Relaxed structures: Fm-3m Li3Sb(110) on Fd-3m Ge(110)

3 cells of Li3Sb(110) on 4 of Ge(110), with [1-1-2] along [1-10]; the film is strained by +0.1% and +0.1% in the plane and +0.1% along its normal. The learned potential PET-MAD placed the film on the substrate, for up to three pairs of terminations. DFT then relaxed up to 6 Å on each side of the interface, with the rest of the substrate held and the rest of the film rigid, and the same atoms of each slab alone.

The interface (88 Ge, 8 H, 90 Li and 30 Sb atoms), relaxed in r2SCAN+rVV10:
216
Lattice="8.0016 0 0 0 11.316 0 0 0 57.6" pbc="T T F"
H 0.011 1.942 6.701
H 4.012 1.942 6.701
H 2.002 5.136 6.697
H 6.002 5.136 6.697
H 0.011 7.6 6.701
H 4.012 7.6 6.701
H 2.002 10.794 6.697
H 6.002 10.794 6.697
Ge 0.004 2.852 7.943
Ge 4.005 2.852 7.943
Ge 2.004 4.229 7.943
Ge 6.005 4.229 7.943
Ge 0.004 8.509 7.943
Ge 4.005 8.509 7.943
Ge 2.004 9.887 7.943
Ge 6.005 9.887 7.943
Ge 2.004 0.001 9.914
Ge 6.005 0.001 9.914
Ge 0.004 1.418 9.914
Ge 4.005 1.418 9.914
Ge 2.004 5.659 9.914
Ge 6.005 5.659 9.914
Ge 0.004 7.076 9.914
Ge 4.005 7.076 9.914
Ge 0.002 2.829 11.916
Ge 4.003 2.829 11.916
Ge 2.003 4.246 11.916
Ge 6.004 4.246 11.916
Ge 0.002 8.487 11.916
Ge 4.003 8.487 11.916
Ge 2.003 9.904 11.916
Ge 6.004 9.904 11.916
Ge 2 0 13.917
Ge 6.001 0 13.917
Ge 0 1.414 13.917
Ge 4.001 1.414 13.917
Ge 2 5.658 13.917
Ge 6.001 5.658 13.917
Ge 0 7.073 13.917
Ge 4.001 7.073 13.917
Ge 0 2.829 15.917
Ge 4.001 2.829 15.917
Ge 2 4.244 15.917
Ge 6.001 4.244 15.917
Ge 0 8.487 15.917
Ge 4.001 8.487 15.917
Ge 2 9.902 15.917
Ge 6.001 9.902 15.917
Ge 2 0 17.918
Ge 6.001 0 17.918
Ge 0 1.414 17.918
Ge 4.001 1.414 17.918
Ge 2 5.658 17.918
Ge 6.001 5.658 17.918
Ge 0 7.073 17.918
Ge 4.001 7.073 17.918
Ge 0 2.829 19.918
Ge 4.001 2.829 19.918
Ge 2 4.244 19.918
Ge 6.001 4.244 19.918
Ge 0 8.487 19.918
Ge 4.001 8.487 19.918
Ge 2 9.902 19.918
Ge 6.001 9.902 19.918
Ge 2 0 21.919
Ge 6.001 0 21.919
Ge 0 1.414 21.919
Ge 4.001 1.414 21.919
Ge 2 5.658 21.919
Ge 6.001 5.658 21.919
Ge 0 7.073 21.919
Ge 4.001 7.073 21.919
Ge 8 2.789 23.935
Ge 1.984 4.219 23.907
Ge 5.977 4.162 23.867
Ge 4.013 8.51 23.907
Ge 0.02 8.568 23.867
Ge 5.999 9.941 23.935
Ge 3.963 2.77 23.963
Ge 2.034 9.959 23.964
Ge 6.005 5.686 25.746
Ge 7.989 7.039 25.744
Ge 2.004 5.656 25.863
Ge 3.991 7.072 25.864
Ge 7.984 1.458 26.009
Ge 6.013 11.272 26.008
Ge 1.959 0 26.052
Ge 4.034 1.412 26.05
Ge 6.31 4.395 27.775
Ge 7.682 8.329 27.771
Ge 4.115 3.143 27.878
Ge 1.875 9.579 27.877
Ge 2.067 4.531 28.014
Ge 3.925 8.194 28.015
Ge 0.216 2.822 28.064
Ge 5.775 9.902 28.061
Li 7 0.695 29.279
Li 4.15 5.329 29.724
Li 1.834 7.36 29.701
Sb 6.991 6.355 29.832
Li 4.389 10.952 30.147
Li 1.59 1.75 30.154
Li 6.913 3.35 30.281
Li 7.064 9.355 30.28
Sb 4.346 2.399 30.423
Sb 1.63 10.305 30.426
Li 1.403 4.705 30.454
Li 4.573 7.993 30.457
Li 2.993 0.686 32.388
Sb 2.987 6.348 32.386
Li 5.788 1.474 32.47
Li 2.912 3.53 32.511
Li 5.476 4.283 32.512
Li 0.502 8.407 32.503
Li 3.062 9.165 32.511
Li 0.187 11.222 32.473
Sb 0.308 2.697 32.568
Li 0.261 5.482 32.568
Li 5.713 7.213 32.569
Sb 5.664 10.001 32.567
Li 6.987 0.688 34.804
Li 1.652 1.631 34.804
Sb 4.319 2.574 34.804
Li 6.987 3.517 34.804
Li 1.652 4.46 34.804
Li 4.319 5.403 34.804
Sb 6.987 6.346 34.804
Li 1.652 7.289 34.804
Li 4.319 8.232 34.804
Li 6.987 9.175 34.804
Sb 1.652 10.118 34.804
Li 4.319 11.061 34.804
Li 2.986 0.688 37.113
Li 5.653 1.631 37.113
Sb 0.319 2.574 37.113
Li 2.986 3.517 37.113
Li 5.653 4.46 37.113
Li 0.319 5.403 37.113
Sb 2.986 6.346 37.113
Li 5.653 7.289 37.113
Li 0.319 8.232 37.113
Li 2.986 9.175 37.113
Sb 5.653 10.118 37.113
Li 0.319 11.061 37.113
Li 6.987 0.688 39.423
Li 1.652 1.631 39.423
Sb 4.319 2.574 39.423
Li 6.987 3.517 39.423
Li 1.652 4.46 39.423
Li 4.319 5.403 39.423
Sb 6.987 6.346 39.423
Li 1.652 7.289 39.423
Li 4.319 8.232 39.423
Li 6.987 9.175 39.423
Sb 1.652 10.118 39.423
Li 4.319 11.061 39.423
Li 2.986 0.688 41.733
Li 5.653 1.631 41.733
Sb 0.319 2.574 41.733
Li 2.986 3.517 41.733
Li 5.653 4.46 41.733
Li 0.319 5.403 41.733
Sb 2.986 6.346 41.733
Li 5.653 7.289 41.733
Li 0.319 8.232 41.733
Li 2.986 9.175 41.733
Sb 5.653 10.118 41.733
Li 0.319 11.061 41.733
Li 6.987 0.688 44.043
Li 1.652 1.631 44.043
Sb 4.319 2.574 44.043
Li 6.987 3.517 44.043
Li 1.652 4.46 44.043
Li 4.319 5.403 44.043
Sb 6.987 6.346 44.043
Li 1.652 7.289 44.043
Li 4.319 8.232 44.043
Li 6.987 9.175 44.043
Sb 1.652 10.118 44.043
Li 4.319 11.061 44.043
Li 2.986 0.688 46.352
Li 5.653 1.631 46.352
Sb 0.319 2.574 46.352
Li 2.986 3.517 46.352
Li 5.653 4.46 46.352
Li 0.319 5.403 46.352
Sb 2.986 6.346 46.352
Li 5.653 7.289 46.352
Li 0.319 8.232 46.352
Li 2.986 9.175 46.352
Sb 5.653 10.118 46.352
Li 0.319 11.061 46.352
Li 6.981 0.684 48.639
Li 1.599 1.661 48.617
Li 7.033 3.478 48.617
Li 1.646 4.456 48.639
Li 4.266 5.433 48.617
Li 1.699 7.25 48.617
Li 4.313 8.228 48.639
Li 6.933 9.205 48.617
Li 4.366 11.022 48.617
Sb 4.315 2.571 48.743
Sb 6.982 6.343 48.743
Sb 1.648 10.114 48.743
Li 2.983 0.683 50.641
Li 5.651 4.455 50.641
Li 0.316 8.227 50.641
Sb 0.313 2.569 50.914
Sb 2.981 6.341 50.914
Sb 5.648 10.113 50.914
Li 5.833 1.499 50.978
Li 2.799 3.642 50.98
Li 0.498 5.271 50.978
Li 5.466 7.414 50.98
Li 3.166 9.043 50.978
Li 0.132 11.186 50.98

The strained slab of Fm-3m Li3Sb(110) alone (90 Li and 30 Sb atoms), relaxed in r2SCAN+rVV10:
120
Lattice="8.0016 0 0 0 11.316 0 0 0 34.56" pbc="T T F"
Li 6.794 3.633 6.838
Li 1.461 7.406 6.846
Li 7.158 9.033 6.846
Li 4.127 11.175 6.843
Li 1.824 1.489 6.85
Li 4.49 5.258 6.853
Sb 4.311 2.558 6.964
Sb 6.977 6.332 6.965
Sb 1.641 10.106 6.964
Li 6.975 0.675 7.222
Li 1.637 4.45 7.224
Li 4.313 8.216 7.224
Sb 0.309 2.563 9.117
Sb 2.977 6.334 9.117
Sb 5.644 10.105 9.117
Li 2.984 0.674 9.176
Li 5.659 4.444 9.175
Li 0.309 8.221 9.176
Li 5.591 1.657 9.254
Li 3.035 3.468 9.252
Li 0.258 5.432 9.255
Li 5.698 7.237 9.255
Li 2.922 9.2 9.252
Li 0.365 11.012 9.253
Li 6.979 0.675 11.52
Li 1.645 1.618 11.52
Sb 4.312 2.561 11.52
Li 6.979 3.504 11.52
Li 1.645 4.447 11.52
Li 4.312 5.39 11.52
Sb 6.979 6.333 11.52
Li 1.645 7.276 11.52
Li 4.312 8.219 11.52
Li 6.979 9.162 11.52
Sb 1.645 10.105 11.52
Li 4.312 11.048 11.52
Li 2.978 0.675 13.83
Li 5.645 1.618 13.83
Sb 0.311 2.561 13.83
Li 2.978 3.504 13.83
Li 5.645 4.447 13.83
Li 0.311 5.39 13.83
Sb 2.978 6.333 13.83
Li 5.645 7.276 13.83
Li 0.311 8.219 13.83
Li 2.978 9.162 13.83
Sb 5.645 10.105 13.83
Li 0.311 11.048 13.83
Li 6.979 0.675 16.14
Li 1.645 1.618 16.14
Sb 4.312 2.561 16.14
Li 6.979 3.504 16.14
Li 1.645 4.447 16.14
Li 4.312 5.39 16.14
Sb 6.979 6.333 16.14
Li 1.645 7.276 16.14
Li 4.312 8.219 16.14
Li 6.979 9.162 16.14
Sb 1.645 10.105 16.14
Li 4.312 11.048 16.14
Li 2.978 0.675 18.45
Li 5.645 1.618 18.45
Sb 0.311 2.561 18.45
Li 2.978 3.504 18.45
Li 5.645 4.447 18.45
Li 0.311 5.39 18.45
Sb 2.978 6.333 18.45
Li 5.645 7.276 18.45
Li 0.311 8.219 18.45
Li 2.978 9.162 18.45
Sb 5.645 10.105 18.45
Li 0.311 11.048 18.45
Li 6.979 0.675 20.759
Li 1.645 1.618 20.759
Sb 4.312 2.561 20.759
Li 6.979 3.504 20.759
Li 1.645 4.447 20.759
Li 4.312 5.39 20.759
Sb 6.979 6.333 20.759
Li 1.645 7.276 20.759
Li 4.312 8.219 20.759
Li 6.979 9.162 20.759
Sb 1.645 10.105 20.759
Li 4.312 11.048 20.759
Li 2.978 0.675 23.069
Li 5.645 1.618 23.069
Sb 0.311 2.561 23.069
Li 2.978 3.504 23.069
Li 5.645 4.447 23.069
Li 0.311 5.39 23.069
Sb 2.978 6.333 23.069
Li 5.645 7.276 23.069
Li 0.311 8.219 23.069
Li 2.978 9.162 23.069
Sb 5.645 10.105 23.069
Li 0.311 11.048 23.069
Li 1.591 1.649 25.334
Li 7.026 3.465 25.334
Li 4.258 5.42 25.334
Li 1.691 7.237 25.334
Li 6.926 9.193 25.334
Li 4.358 11.009 25.334
Li 6.973 0.672 25.355
Li 1.639 4.444 25.355
Li 4.306 8.216 25.355
Sb 4.308 2.558 25.46
Sb 6.975 6.33 25.46
Sb 1.64 10.102 25.46
Li 2.976 0.671 27.358
Li 5.643 4.442 27.358
Li 0.309 8.214 27.358
Sb 0.306 2.557 27.631
Sb 2.973 6.329 27.631
Sb 5.64 10.101 27.631
Li 5.825 1.486 27.695
Li 2.791 3.629 27.697
Li 0.491 5.258 27.695
Li 5.458 7.401 27.697
Li 3.158 9.03 27.695
Li 0.124 11.173 27.697
